Relaxed surfaces of V8MoCr2 (C2/m)

Miller indices refer to the conventional cell with roughly a = 15.2 Å, b = 3.0 Å, c = 6.7 Å, beta = 106.0°. A slab's termination, or an adsorbate's site, needn't be the most stable one. Unless it was free, the lattice is the bulk crystal's, which may come from another functional.

A (40-3) slab (10 Cr, 5 Mo and 40 V atoms), relaxed in r2SCAN:
55
Lattice="2.9806 0 0 1.4903 22.7409 0 0 0 23.2722" pbc="T T F"
Mo 1.49 6.179 7.301
V 1.49 22.666 7.307
V 2.981 4.14 7.403
V 2.981 8.125 7.398
Cr 1.49 10.347 7.387
V 2.981 12.563 7.422
V 1.49 18.467 7.438
V 2.981 20.517 7.379
Cr 1.49 2.008 7.459
V 1.49 14.591 7.491
V 2.981 16.536 7.515
V 2.981 10.299 9.404
Cr 2.981 2.006 9.481
V 1.49 4.078 9.474
V 2.981 6.154 9.478
V 1.49 8.208 9.483
V 1.49 12.442 9.472
V 2.981 14.539 9.543
Mo 1.49 20.62 9.533
V 2.981 22.703 9.492
Cr 1.49 16.532 9.632
V 2.981 18.524 9.574
V 1.49 2.005 11.581
V 2.981 4.084 11.58
V 1.49 6.196 11.554
Cr 2.981 8.232 11.576
V 1.49 10.26 11.569
Mo 2.981 12.369 11.636
V 1.49 14.478 11.702
Cr 2.981 16.506 11.696
V 1.49 18.542 11.718
V 2.981 20.655 11.691
V 1.49 22.733 11.689
Cr 1.49 8.207 13.639
Mo 1.49 4.118 13.739
V 2.981 6.215 13.697
V 2.981 10.199 13.729
V 2.981 2.035 13.778
V 1.49 12.297 13.799
V 1.49 16.53 13.788
V 2.981 18.584 13.794
V 1.49 20.661 13.797
Cr 2.981 22.732 13.79
V 2.981 14.44 13.867
V 1.49 6.271 15.833
V 2.981 8.203 15.757
V 1.49 10.148 15.781
V 2.981 12.176 15.85
Cr 1.49 22.731 15.812
V 2.981 4.221 15.892
Cr 1.49 14.391 15.884
V 2.981 16.613 15.875
V 2.981 20.599 15.868
V 1.49 2.073 15.964
Mo 1.49 18.559 15.969

A (112) slab (10 Cr, 5 Mo and 40 V atoms), relaxed in r2SCAN:
55
Lattice="7.671 0 0 0.7469 8.9834 0 0 0 23.1062" pbc="T T F"
V 3.51 3.159 7.326
Mo 6.409 3.972 7.317
V 1.604 4.89 7.331
V 4.473 5.551 7.344
Cr 2.515 7.294 7.35
V 5.377 8.088 7.317
Cr 2.615 0.758 7.368
V 5.531 1.555 7.428
V 0.682 2.475 7.371
V 7.328 6.479 7.448
V 8.214 8.96 7.398
Cr 1.223 0.38 9.438
V 4.097 1.196 9.431
Cr 2.105 2.797 9.441
V 4.993 3.585 9.439
V 2.986 5.203 9.448
Mo 5.893 6.037 9.446
V 3.929 7.707 9.427
V 6.948 1.97 9.481
V 7.856 4.422 9.465
V 1.091 6.904 9.46
V 6.796 8.52 9.456
V 2.622 0.784 11.514
Cr 0.716 2.417 11.537
V 3.543 3.246 11.51
V 4.452 5.64 11.54
V 2.441 7.253 11.545
V 5.511 1.585 11.565
V 6.421 3.978 11.595
Cr 1.576 4.808 11.568
V 7.341 6.441 11.591
Mo 5.355 8.104 11.553
V 8.269 8.955 11.561
V 1.201 0.321 13.646
V 2.107 2.802 13.64
V 3.016 5.254 13.624
Mo 4.07 1.188 13.66
V 6.977 2.021 13.658
V 4.97 3.64 13.667
Cr 7.858 4.428 13.664
V 5.866 6.029 13.674
Cr 1.069 6.845 13.668
V 3.914 7.688 13.65
V 6.781 8.501 13.679
V 2.635 0.746 15.658
V 1.61 4.749 15.734
V 4.432 5.669 15.678
Cr 7.348 6.466 15.737
V 2.496 7.247 15.708
V 5.489 1.674 15.761
V 0.687 2.334 15.775
Mo 3.554 3.253 15.789
V 6.453 4.065 15.78
V 5.333 8.119 15.788
Cr 8.195 8.914 15.757

A (51-1) slab (10 Cr, 5 Mo and 40 V atoms), relaxed in r2SCAN:
55
Lattice="7.3897 0 0 2.4066 9.3444 0 0 0 23.0849" pbc="T T F"
V 3.536 2.5 7.346
Mo 6.056 4.138 7.297
V 3.586 7.584 7.343
Cr 8.512 8.409 7.349
V 6.006 1.651 7.408
V 1.059 3.343 7.38
V 3.636 4.967 7.392
V 8.527 5.824 7.359
V 6.099 6.672 7.368
Cr 6.085 9.336 7.39
V 1.031 0.852 7.452
V 7.307 0.001 9.412
Cr 4.849 0.824 9.436
Mo 4.848 5.866 9.434
V 2.378 6.713 9.422
V 7.32 7.6 9.442
V 4.816 8.497 9.403
Cr 2.399 1.683 9.453
V 7.325 2.506 9.485
V 4.831 3.305 9.47
V 2.334 4.152 9.458
V 7.293 5.03 9.458
V 3.686 0.022 11.521
V 1.196 0.869 11.522
V 6.069 1.673 11.501
Cr 3.614 2.521 11.524
Mo 3.609 7.608 11.543
V 8.536 8.447 11.526
Cr 1.197 3.353 11.562
V 6.133 4.2 11.585
V 3.615 5.004 11.563
V 8.515 5.851 11.564
V 6.072 6.77 11.558
V 4.908 0.842 13.627
V 2.477 1.721 13.627
V 7.37 2.567 13.617
V 4.876 3.366 13.601
Cr 2.412 4.189 13.633
Cr 7.352 5.048 13.65
V 7.288 7.617 13.642
Mo 7.353 0.007 13.651
V 4.894 5.872 13.673
V 2.402 6.72 13.682
V 4.84 8.503 13.662
V 3.78 5.02 15.634
V 3.675 0.047 15.725
V 1.177 0.904 15.694
V 3.754 2.528 15.705
V 1.277 3.372 15.74
V 6.196 4.221 15.677
Cr 8.521 5.881 15.695
Cr 6.094 6.808 15.735
V 3.63 7.634 15.74
V 8.508 8.544 15.717
Mo 6.146 1.734 15.788

A (601) slab (10 Cr, 5 Mo and 40 V atoms, net moment 0.3 μB), relaxed in r2SCAN:
55
Lattice="2.9806 0 0 1.4903 23.5757 0 0 0 22.9527" pbc="T T F"
V 2.981 2.1 7.306
V 1.49 4.256 7.265
Cr 2.981 6.387 7.348
Cr 1.49 8.595 7.339
V 2.981 10.778 7.308
Mo 2.981 19.38 7.289
V 2.981 23.499 7.312
V 2.981 15.12 7.375
V 1.49 17.391 7.412
V 1.49 21.397 7.4
V 1.49 12.903 7.472
Cr 1.49 15.082 9.348
Mo 1.49 2.137 9.422
V 2.981 4.262 9.431
V 1.49 6.375 9.422
V 2.981 8.595 9.395
V 1.49 10.814 9.35
Cr 2.981 12.959 9.363
V 2.981 17.243 9.381
V 1.49 23.573 9.415
V 1.49 19.371 9.469
V 2.981 21.472 9.455
V 1.49 12.917 11.401
V 2.981 15.086 11.402
V 1.49 17.271 11.428
V 2.981 2.146 11.549
V 2.981 6.427 11.498
Mo 1.49 8.614 11.478
V 2.981 10.8 11.453
Cr 2.981 19.373 11.474
Cr 1.49 21.434 11.477
V 2.981 23.536 11.522
V 1.49 4.313 11.552
V 1.49 10.853 13.53
V 2.981 12.969 13.519
Mo 1.49 15.094 13.529
V 2.981 17.235 13.535
V 1.49 19.335 13.495
V 2.981 21.438 13.481
Cr 1.49 2.149 13.605
Cr 2.981 4.269 13.594
V 1.49 6.411 13.605
V 2.981 8.633 13.559
V 1.49 23.568 13.567
V 1.49 4.316 15.505
V 2.981 19.412 15.549
V 2.981 23.42 15.537
V 2.981 2.105 15.585
V 2.981 6.447 15.64
Cr 1.49 8.634 15.615
Cr 2.981 10.842 15.602
V 2.981 15.131 15.643
V 1.49 17.31 15.639
V 1.49 12.974 15.686
Mo 1.49 21.432 15.659

A (10-1) slab (8 Cr, 4 Mo and 32 V atoms, net moment 0.1 μB), relaxed in r2SCAN:
44
Lattice="2.9806 0 0 0 14.6207 0 0 0 27.5021" pbc="T T F"
V 0 3.86 7.548
V 1.49 1.59 7.655
V 0 13.919 7.907
Cr 1.49 11.884 8.273
V 0 9.862 8.5
Mo 1.49 7.905 8.685
V 0 5.939 9.095
Cr 1.49 3.866 9.474
V 0 1.797 9.605
V 1.49 14.287 9.915
V 0 12.192 10.253
V 1.49 10.188 10.632
V 0 8.201 10.892
V 1.49 6.182 11.208
Cr 0 4.128 11.479
V 1.49 2.086 11.767
Mo 0 14.613 12.06
V 1.49 12.521 12.385
Cr 0 10.531 12.74
V 1.49 8.533 12.986
V 0 6.455 13.308
V 1.49 4.372 13.559
V 0 2.375 13.942
V 1.49 0.292 14.193
V 0 12.834 14.516
Cr 1.49 10.836 14.764
V 0 8.846 15.118
Mo 1.49 6.755 15.441
V 0 4.661 15.734
Cr 1.49 2.618 16.022
V 0 0.565 16.293
V 1.49 13.166 16.61
V 0 11.18 16.872
V 1.49 9.175 17.251
V 0 7.079 17.587
V 1.49 4.949 17.896
Cr 0 2.881 18.027
V 1.49 0.808 18.406
Mo 0 13.462 18.817
V 1.49 11.509 19.002
Cr 0 9.481 19.231
V 1.49 7.443 19.595
V 0 5.155 19.846
V 1.49 2.885 19.953

A (100) slab (4 Cr, 2 Mo and 16 V atoms, net moment 1.2 μB), relaxed in r2SCAN with the first 8 atoms held:
22
Lattice="2.9806 0 0 0 6.7619 0 0 0 28.3119" pbc="T T F"
Cr 1.49 5.915 11.865
V 0 3.888 12.492
V 1.49 1.78 13.148
V 0 6.465 13.814
V 1.49 4.478 14.498
Mo 0 2.44 15.161
V 1.49 0.401 15.824
V 0 5.176 16.508
V 0 6.652 7.492
Mo 1.49 4.603 7.921
V 0 2.642 8.581
V 1.49 0.541 9.306
V 0 5.251 9.958
V 1.49 3.188 10.561
Cr 0 1.15 11.245
V 1.49 3.101 17.158
V 0 1.025 17.86
Cr 1.49 5.8 18.524
Cr 0 3.801 19.103
V 1.49 1.817 19.812
V 0 6.449 20.454
V 1.49 4.212 20.977

A (401) slab (8 Cr, 4 Mo and 32 V atoms, net moment 1.6 μB), relaxed in r2SCAN with the first 17 atoms held:
44
Lattice="2.9806 0 0 1.4903 17.2618 0 0 0 25.59" pbc="T T F"
Mo 1.49 7.315 10.833
V 2.981 9.444 11.082
V 1.49 11.535 11.29
V 2.981 13.701 11.552
V 1.49 15.889 11.836
Cr 1.49 0.731 12.112
Cr 2.981 2.781 12.377
V 1.49 4.885 12.653
V 2.981 7.073 12.937
V 1.49 9.239 13.199
V 2.981 11.33 13.408
Mo 1.49 13.459 13.656
V 2.981 15.588 13.905
V 2.981 0.417 14.113
V 1.49 2.583 14.376
V 2.981 4.771 14.66
Cr 1.49 6.876 14.936
V 1.49 11.912 7.397
V 2.981 14.219 7.553
V 1.49 16.486 7.873
Mo 1.49 1.217 7.972
V 2.981 3.186 8.325
V 1.49 5.344 8.495
V 2.981 7.567 8.83
V 1.49 9.725 8.937
Cr 2.981 11.843 9.281
Cr 1.49 13.95 9.492
V 2.981 16.094 9.798
V 2.981 0.953 10.139
V 1.49 3.05 10.356
V 2.981 5.151 10.561
Cr 2.981 8.927 15.213
V 1.49 11.019 15.511
V 2.981 13.214 15.751
V 1.49 15.387 16.005
V 1.49 0.233 16.175
Mo 2.981 2.428 16.523
V 1.49 4.481 16.676
V 2.981 6.565 16.945
V 1.49 8.684 17.194
V 2.981 10.781 17.53
Cr 1.49 12.957 17.807
V 2.981 0.184 18.14
Cr 2.981 15.184 18.052

A (201) slab (6 Cr, 3 Mo and 24 V atoms), relaxed in r2SCAN:
33
Lattice="2.9806 0 0 1.4903 11.4706 0 0 0 27.6162" pbc="T T F"
V 1.49 4.438 7.347
V 2.981 6.548 8.098
V 1.49 2.019 8.27
V 1.49 8.7 8.899
Cr 2.981 3.841 9.173
Mo 2.981 10.675 9.506
Cr 1.49 5.831 9.905
V 2.981 1.07 10.296
V 2.981 7.864 10.7
V 1.49 3.019 11.055
V 1.49 9.822 11.547
V 2.981 5.069 11.842
V 1.49 0.305 12.296
V 1.49 7.13 12.631
V 2.981 2.282 13.037
Cr 2.981 9.086 13.428
Mo 1.49 4.31 13.808
Cr 1.49 11.005 14.188
V 2.981 6.338 14.579
V 1.49 1.49 14.985
V 1.49 8.315 15.319
V 2.981 3.551 15.774
V 2.981 10.268 16.069
V 1.49 5.601 16.562
V 2.981 0.756 16.916
V 2.981 7.55 17.319
Cr 1.49 2.79 17.711
Mo 1.49 9.414 18.109
Cr 2.981 4.78 18.444
V 2.981 11.391 18.716
V 1.49 6.6 19.347
V 2.981 2.072 19.517
V 1.49 4.182 20.27

A (010) slab (14 Cr, 7 Mo and 56 V atoms), relaxed in r2SCAN:
77
Lattice="6.7619 0 0 2.4396 14.4157 0 0 0 23.5217" pbc="T T F"
V 2.803 1.352 7.328
V 5.325 2.786 7.292
Cr 1.291 3.912 7.288
V 3.909 5.03 7.329
V 6.65 6.577 7.335
V 2.56 7.842 7.337
V 5.291 9.387 7.33
Cr 7.91 10.503 7.288
V 3.871 11.626 7.288
V 6.4 13.062 7.326
Mo 2.446 14.414 7.36
V 4.718 0.635 8.737
Mo 4.601 7.208 8.702
V 4.483 13.78 8.737
V 0.626 1.92 8.758
Cr 3.31 3.26 8.782
V 6.024 4.563 8.784
V 1.915 5.928 8.78
V 7.288 8.489 8.781
V 3.178 9.853 8.785
Cr 5.891 11.156 8.781
V 8.576 12.495 8.758
V 6.625 6.557 10.25
Mo 6.761 0.001 10.269
V 2.726 1.317 10.266
V 5.321 2.649 10.26
Cr 1.314 3.903 10.262
V 3.938 5.205 10.272
V 2.577 7.859 10.25
V 5.263 9.211 10.273
Cr 7.886 10.513 10.262
V 3.879 11.767 10.26
V 6.475 13.1 10.266
V 4.717 0.653 11.761
V 0.651 2.016 11.761
Cr 3.291 3.286 11.761
V 6.026 4.536 11.761
V 1.867 5.859 11.761
Mo 4.601 7.208 11.761
V 7.333 8.556 11.761
V 3.174 9.88 11.761
Cr 5.909 11.131 11.761
V 8.549 12.401 11.761
V 4.482 13.763 11.761
V 3.938 5.205 13.249
V 5.263 9.211 13.249
Mo 6.761 0.001 13.253
V 2.726 1.317 13.256
V 5.321 2.649 13.262
Cr 1.314 3.903 13.26
V 6.625 6.557 13.272
V 2.577 7.859 13.271
Cr 7.886 10.513 13.26
V 3.879 11.767 13.262
V 6.475 13.1 13.256
Cr 3.31 3.26 14.74
V 6.024 4.563 14.738
V 1.915 5.928 14.741
V 7.288 8.489 14.741
V 3.178 9.853 14.737
Cr 5.891 11.156 14.74
V 4.718 0.635 14.784
V 0.626 1.92 14.763
Mo 4.601 7.208 14.82
V 8.576 12.495 14.764
V 4.483 13.78 14.784
V 2.803 1.352 16.194
V 5.325 2.786 16.23
Cr 1.291 3.912 16.234
V 3.909 5.03 16.193
V 6.65 6.577 16.187
V 2.56 7.842 16.185
V 5.291 9.387 16.192
Cr 7.91 10.503 16.234
V 3.871 11.626 16.233
V 6.4 13.062 16.196
Mo 2.446 14.414 16.162

A (20-1) slab (4 Cr, 2 Mo and 16 V atoms), relaxed in r2SCAN with the first 8 atoms held:
22
Lattice="2.9806 0 0 1.4903 8.551 0 0 0 25.3943" pbc="T T F"
V 2.981 1.47 10.943
V 1.49 3.443 11.33
V 2.981 5.451 11.912
V 1.49 7.521 12.405
Cr 1.49 0.909 12.99
V 2.981 2.862 13.459
Mo 1.49 4.913 13.987
V 2.981 6.964 14.514
Cr 1.49 4.417 7.399
V 2.981 6.585 7.892
Mo 2.981 0.078 8.269
V 1.49 1.95 8.821
Cr 2.981 3.976 9.356
V 1.49 6.03 9.857
V 2.981 8.05 10.391
Cr 2.981 0.358 14.992
V 1.49 2.31 15.562
V 2.981 4.388 16.072
V 1.49 6.445 16.644
V 2.981 8.427 17.062
V 2.981 1.819 17.47
V 1.49 3.896 17.974

A (001) slab (8 Cr, 4 Mo and 32 V atoms), relaxed in r2SCAN:
44
Lattice="2.9806 0 0 0 15.0498 0 0 0 27.5341" pbc="T T F"
Mo 0 0.255 7.483
V 0 3.295 7.961
V 1.49 10.894 8.006
V 0 5.977 8.457
V 1.49 13.522 8.463
V 0 8.846 9.018
V 1.49 1.323 9.056
Cr 1.49 4.252 9.664
Cr 0 11.766 9.696
V 1.49 7.076 10.265
V 0 14.615 10.264
V 1.49 9.985 10.748
V 0 2.48 10.784
Cr 0 5.367 11.374
Cr 1.49 12.894 11.402
V 1.49 0.748 12.001
V 0 8.256 11.981
V 1.49 3.687 12.567
V 0 11.2 12.565
V 1.49 6.51 13.146
V 0 14.038 13.147
Mo 0 1.955 13.769
Mo 1.49 9.455 13.766
V 0 4.899 14.388
V 1.49 12.422 14.388
V 1.49 0.21 14.97
V 0 7.723 14.968
V 0 10.662 15.533
V 1.49 3.154 15.554
Cr 0 13.566 16.132
Cr 1.49 6.042 16.161
V 0 1.425 16.787
V 1.49 8.929 16.751
V 0 4.333 17.27
V 1.49 11.845 17.271
Cr 1.49 14.693 17.838
Cr 0 7.158 17.871
V 1.49 2.562 18.517
V 0 10.087 18.48
V 1.49 5.433 19.077
V 0 12.937 19.071
V 0 0.514 19.529
V 1.49 8.113 19.574
Mo 1.49 11.155 20.052

A (111) slab (8 Cr, 4 Mo and 32 V atoms), relaxed in r2SCAN:
44
Lattice="7.3897 0 0 -1.3764 7.5465 0 0 0 24.6985" pbc="T T F"
V 2.566 1.109 7.479
Cr 1.295 3.627 7.589
V -0.051 6.266 7.807
V 0.027 1.372 7.996
V 6.149 3.977 8.19
Mo 4.861 6.724 8.349
V 4.868 1.859 8.673
V 3.712 4.489 8.924
V 2.374 7.163 9.13
Cr 2.461 2.308 9.459
V 1.122 4.984 9.666
V 1.286 0.098 9.871
Cr 0.006 2.754 10.101
V 6.095 5.452 10.31
V 6.199 0.588 10.553
V 4.955 3.231 10.821
Mo 3.64 5.927 11.021
V 3.691 1.1 11.291
V 2.419 3.705 11.528
V 1.139 6.409 11.769
Cr 1.206 1.534 12
V -0.082 4.174 12.232
V 6.098 6.88 12.465
Cr 6.187 1.974 12.698
V 4.877 4.645 12.929
V 3.597 7.349 13.17
V 3.702 2.407 13.407
Mo 2.376 5.127 13.676
V 2.437 0.276 13.877
V 1.194 2.919 14.145
V -0.079 5.602 14.388
Cr -0.003 0.753 14.596
V 6.106 3.41 14.827
V 4.894 6.07 15.031
Cr 4.931 1.2 15.239
V 3.642 3.891 15.568
V 2.303 6.565 15.774
V 2.525 1.649 16.026
Mo 1.155 4.33 16.349
V -0.134 7.077 16.507
V -0.024 2.135 16.702
V 6.067 4.788 16.89
Cr 4.719 7.426 17.108
V 4.826 2.398 17.218

A (40-1) slab (6 Cr, 3 Mo and 24 V atoms, net moment 1.3 μB), relaxed in r2SCAN with the first 11 atoms held:
33
Lattice="2.9806 0 0 1.4903 13.456 0 0 0 25.0166" pbc="T T F"
Cr 1.49 4.541 10.912
V 1.49 1.635 11.236
V 2.981 12.09 11.541
V 2.981 9.112 11.859
V 2.981 6.111 12.165
Cr 2.981 3.205 12.488
V 2.981 0.207 12.918
V 1.49 10.778 13.183
Mo 1.49 7.746 13.511
V 1.49 4.714 13.84
V 1.49 1.829 14.104
Cr 1.49 10.008 7.292
V 1.49 7.084 7.588
V 1.49 4.285 7.977
V 1.49 1.414 8.349
V 2.981 11.764 8.578
Cr 2.981 8.762 8.869
V 2.981 5.828 9.262
V 2.981 2.979 9.57
Mo 1.49 13.439 9.857
V 1.49 10.419 10.217
V 1.49 7.483 10.509
Cr 2.981 12.327 14.523
V 2.981 9.39 14.862
V 2.981 6.391 15.183
V 2.981 3.433 15.494
V 2.981 0.483 15.811
Cr 1.49 11.021 16.124
V 1.49 8.005 16.564
V 1.49 5.237 16.799
Mo 1.49 2.106 16.929
V 2.981 12.497 17.493
V 2.981 9.897 17.717

A (101) slab (16 Cr, 8 Mo and 64 V atoms), relaxed in r2SCAN:
88
Lattice="2.9806 0 0 0 36.3688 0 0 0 25.301" pbc="T T F"
Mo 0 0.12 7.505
V 1.49 25.87 7.563
V 1.49 7.649 7.685
V 0 33.551 7.739
V 0 15.224 7.753
Cr 1.49 23.014 7.987
Cr 1.49 4.769 8.071
V 0 12.64 8.208
V 0 30.929 8.177
V 1.49 1.803 8.526
V 1.49 20.026 8.589
V 0 27.714 8.804
V 0 9.485 8.908
V 1.49 17.111 8.881
Cr 0 24.751 9.148
V 1.49 35.32 9.084
Cr 0 6.534 9.253
V 1.49 14.253 9.48
V 1.49 32.491 9.492
V 0 21.734 9.64
V 0 3.523 9.725
Mo 1.49 11.238 9.938
Mo 1.49 29.462 9.866
V 0 18.85 10.16
V 0 0.622 10.315
V 1.49 26.471 10.383
V 1.49 8.26 10.506
Cr 0 15.933 10.646
Cr 0 34.107 10.78
V 1.49 23.522 10.882
V 1.49 5.309 10.974
V 0 31.128 11.15
V 0 12.934 11.172
V 1.49 20.532 11.385
V 1.49 2.334 11.489
V 0 28.201 11.641
V 0 10.01 11.747
Cr 1.49 17.58 11.832
Cr 1.49 35.759 11.977
V 0 25.33 12.12
V 0 7.125 12.237
V 1.49 14.68 12.341
V 1.49 32.86 12.388
Mo 0 22.321 12.615
Mo 0 4.107 12.686
V 1.49 29.937 12.913
V 1.49 11.748 12.961
V 0 19.303 13.064
V 0 1.098 13.182
Cr 1.49 27.038 13.325
Cr 1.49 8.848 13.469
V 0 16.418 13.554
V 0 34.596 13.66
V 1.49 24.094 13.813
V 1.49 5.897 13.917
V 0 13.494 14.13
V 0 31.669 14.15
V 1.49 21.119 14.328
V 1.49 2.906 14.42
Cr 0 28.69 14.522
Cr 0 10.495 14.655
V 1.49 18.167 14.795
V 1.49 36.327 14.919
V 0 25.806 14.987
V 0 7.579 15.142
Mo 1.49 15.189 15.364
Mo 1.49 33.336 15.434
V 0 22.905 15.576
V 0 4.695 15.663
V 1.49 12.174 15.822
V 1.49 30.307 15.807
Cr 0 19.894 16.049
Cr 0 1.678 16.154
V 1.49 27.477 16.22
V 1.49 9.317 16.421
V 0 16.943 16.393
V 0 35.084 16.498
V 1.49 6.402 16.713
V 1.49 24.624 16.776
V 0 13.784 17.093
V 0 31.872 17.123
Cr 1.49 21.658 17.231
Cr 1.49 3.414 17.315
V 0 11.2 17.55
V 1.49 18.779 17.616
V 0 29.253 17.558
V 1.49 0.558 17.738
Mo 0 26.305 17.796

A (42-3) slab (18 Cr, 9 Mo and 72 V atoms), relaxed in r2SCAN:
99
Lattice="8.6799 0 0 -0.0235 13.6784 0 0 0 24.4366" pbc="T T F"
Cr 4.285 0.176 7.298
V 5.123 11.416 7.294
Mo 8.234 1.463 7.404
Cr 3.526 2.7 7.395
V 7.492 3.984 7.43
V 2.809 5.239 7.447
V 1.652 7.63 7.418
V 6.003 9.028 7.4
V 0.939 10.207 7.384
V 6.709 6.512 7.462
V 0.161 12.709 7.457
Mo 3.561 9.236 8.43
V 2.764 11.721 8.523
V 2.018 0.536 8.565
V 5.949 1.784 8.575
V 1.237 3.021 8.569
V 5.152 4.323 8.558
V 0.447 5.552 8.569
V 4.385 6.839 8.59
V 6.677 12.98 8.634
Cr 8.301 8.025 8.662
Cr 7.534 10.468 8.66
V 8.47 0.735 9.741
V 1.329 9.443 9.742
V 5.3 10.692 9.726
V 4.5 13.173 9.733
Cr 3.739 1.982 9.759
Mo 7.689 3.211 9.766
Cr 2.941 4.466 9.755
V 6.864 5.728 9.757
V 2.124 6.936 9.782
V 6.08 8.214 9.784
V 0.492 11.95 9.751
V 6.229 0.874 11.013
V 1.559 2.162 11.014
V 5.393 3.411 11.015
V 0.744 4.685 11.009
V 4.58 5.947 10.992
V 8.59 7.212 10.99
V 3.832 8.416 10.977
Cr 7.783 9.676 11.015
Mo 3.05 10.871 10.974
Cr 6.992 12.105 11.037
V 2.278 13.356 10.99
V 4.005 1.17 12.186
V 7.965 2.379 12.218
Cr 3.202 3.645 12.203
Mo 7.145 4.868 12.218
Cr 2.408 6.092 12.233
V 6.324 7.358 12.218
V 0.784 11.092 12.218
V 4.802 12.323 12.218
V 0.002 13.587 12.184
V 1.605 8.567 12.25
V 5.584 9.829 12.252
Cr 6.507 0.061 13.422
V 5.699 2.525 13.446
V 1.029 3.79 13.443
V 4.866 5.052 13.427
V 0.217 6.326 13.42
V 4.051 7.575 13.422
V 8.06 8.863 13.423
V 3.308 10.059 13.446
Cr 7.274 11.311 13.399
V 1.778 1.321 13.459
Mo 2.536 12.545 13.462
V 4.28 0.294 14.694
V 8.209 1.523 14.652
V 3.485 2.801 14.654
V 7.425 4.008 14.679
Cr 2.669 5.271 14.681
Mo 6.601 6.526 14.67
Cr 1.871 7.755 14.677
V 5.82 9.002 14.695
V 1.086 10.243 14.704
V 5.094 11.465 14.685
V 0.286 12.723 14.71
Cr 5.989 1.712 15.775
V 1.224 2.898 15.846
V 7.588 10.436 15.801
Cr 6.732 12.948 15.777
V 5.162 4.185 15.868
V 0.458 5.414 15.878
V 4.373 6.716 15.868
V 8.34 7.953 15.861
V 3.591 9.201 15.871
V 2.822 11.695 15.914
Mo 2.048 0.501 16.006
V 8.286 0.709 17.036
V 3.958 2.107 17.018
V 7.581 3.225 16.974
V 2.799 4.498 16.988
V 6.798 5.753 17.006
Cr 2.083 7.037 17.041
Mo 6.056 8.274 17.032
V 5.426 10.706 16.979
Cr 1.325 9.561 17.138
V 0.463 11.999 17.143
V 4.648 13.208 17.052

A (310) slab (10 Cr, 5 Mo and 40 V atoms, net moment 1.4 μB), relaxed in r2SCAN with the first 20 atoms held:
55
Lattice="6.7619 0 0 -2.1611 8.4819 0 0 0 27.0056" pbc="T T F"
V -1.502 7.836 11.44
Mo 4.601 5.34 11.646
V 3.942 2.844 11.851
Cr 3.287 0.445 12.117
V 0.575 6.484 12.356
V -0.123 3.991 12.563
V 6.049 1.501 12.772
V 3.153 7.607 13.052
V 2.562 5.118 13.262
V 1.864 2.624 13.469
Cr 1.314 0.182 13.708
V -1.502 6.265 13.973
Mo 4.601 3.769 14.179
V 3.942 1.273 14.384
Cr 1.126 7.355 14.65
V 0.575 4.913 14.889
V -0.123 2.42 15.096
V 3.888 8.412 15.305
V 3.153 6.036 15.585
V 2.562 3.546 15.795
V 2.806 1.387 7.56
V -0.078 7.249 7.551
V -0.656 4.655 7.723
V 5.375 2.227 8.065
V 2.554 8.274 8.214
V 1.868 5.772 8.4
Cr 1.292 3.308 8.712
V 0.674 0.826 8.922
Mo 4.589 6.879 9.03
V 3.934 4.381 9.261
Cr 3.326 1.973 9.658
V 0.552 8.008 9.786
V -0.149 5.56 9.991
V -0.735 3.068 10.264
V 5.333 0.653 10.514
V 2.571 6.672 10.68
V 1.877 4.224 10.946
Cr 1.31 1.75 11.205
V 1.889 1.063 16.033
Cr -0.834 7.124 16.289
V 5.259 4.695 16.499
Mo 4.618 2.203 16.735
V 1.819 8.234 16.979
Cr 1.192 5.805 17.189
V 0.573 3.325 17.374
V -0.119 0.902 17.645
V 3.953 6.964 17.879
V 3.248 4.518 18.135
V 2.636 2.016 18.303
V -0.256 8.057 18.634
Cr -0.784 5.531 18.796
V 5.288 3.016 19.03
Mo 4.608 0.547 19.197
V 1.855 6.579 19.298
Cr 1.191 3.955 19.713

A (110) slab (8 Cr, 4 Mo and 32 V atoms, net moment 0.3 μB), relaxed in r2SCAN with the first 16 atoms held:
44
Lattice="6.7619 0 0 -2.1611 7.3603 0 0 0 25.9821" pbc="T T F"
V 1.864 4.834 10.988
Mo 4.601 6.153 11.261
V 2.737 0.112 11.533
V 5.314 1.406 11.801
Cr 1.314 2.624 12.053
V 3.942 3.88 12.313
V -0.123 5.202 12.586
V 2.562 6.501 12.854
V 0.659 0.462 13.128
Cr 3.287 1.719 13.388
V -0.713 2.937 13.639
V 1.864 4.231 13.907
Mo 4.601 5.55 14.18
V 0.575 6.869 14.452
V 5.314 0.803 14.72
Cr 1.314 2.02 14.972
V 0.667 1.754 7.405
Cr 3.268 2.912 7.542
V -0.744 4.023 7.823
V 1.845 5.501 8.134
Mo 4.637 6.658 8.309
V 2.669 0.62 8.615
V 5.303 1.867 8.85
Cr 1.268 3.211 9.136
V 3.971 4.536 9.388
V -0.125 5.784 9.661
V 2.547 7.029 9.934
V 0.629 1.007 10.183
Cr 3.29 2.302 10.437
V -0.726 3.543 10.721
V 3.936 3.306 15.22
V -0.131 4.614 15.529
V 2.577 5.919 15.791
V -1.511 7.201 16.027
Cr 3.316 1.129 16.314
V 6.017 2.417 16.561
V 1.882 3.719 16.807
Mo 4.586 4.991 17.199
V 0.542 6.252 17.381
V 5.264 0.226 17.652
Cr 1.306 1.403 17.895
V 3.93 2.758 18.056
V -0.081 3.962 18.269
V 2.411 5.257 18.5

A (11-1) slab (8 Cr, 4 Mo and 32 V atoms, net moment 3.1 μB), relaxed in r2SCAN with the first 16 atoms held:
44
Lattice="7.3897 0 0 -2.5786 7.2246 0 0 0 25.1949" pbc="T T F"
Cr 0 4.124 10.769
V 3.721 0.884 11.001
V 4.934 4.788 11.27
V 1.302 1.605 11.516
V 2.405 5.477 11.738
V 6.19 2.305 11.995
V -0.097 6.177 12.218
V 3.66 2.994 12.463
V 4.873 6.898 12.732
Cr 1.204 3.657 12.965
Mo 4.985 0.371 13.227
Cr -1.202 4.31 13.49
V 2.519 1.07 13.722
V 3.731 4.974 13.992
V 0.1 1.79 14.237
V 1.202 5.663 14.459
V -0.01 6.435 7.417
Cr 3.763 3.156 7.505
Mo -2.404 7.117 7.827
Cr 1.256 3.916 8.069
V 4.979 0.705 8.314
V -1.292 4.515 8.52
V 2.462 1.349 8.825
V 3.632 5.306 9.001
V -0.007 2.051 9.269
V 1.116 6.013 9.51
V 4.877 2.751 9.8
V -1.322 6.703 9.972
Cr 2.437 3.446 10.243
Mo 6.218 0.182 10.476
V 4.956 2.438 14.758
V -1.256 6.402 14.953
V 2.474 3.146 15.207
V 3.691 7.101 15.424
Cr 0.022 3.828 15.666
Mo 3.784 0.525 16.039
Cr 4.961 4.526 16.184
V 1.324 1.196 16.378
V 2.49 5.185 16.739
V 6.236 1.95 16.869
V -0.077 5.824 17.106
V 3.619 2.825 17.367
V 4.743 6.632 17.573
V 0.996 3.31 17.774
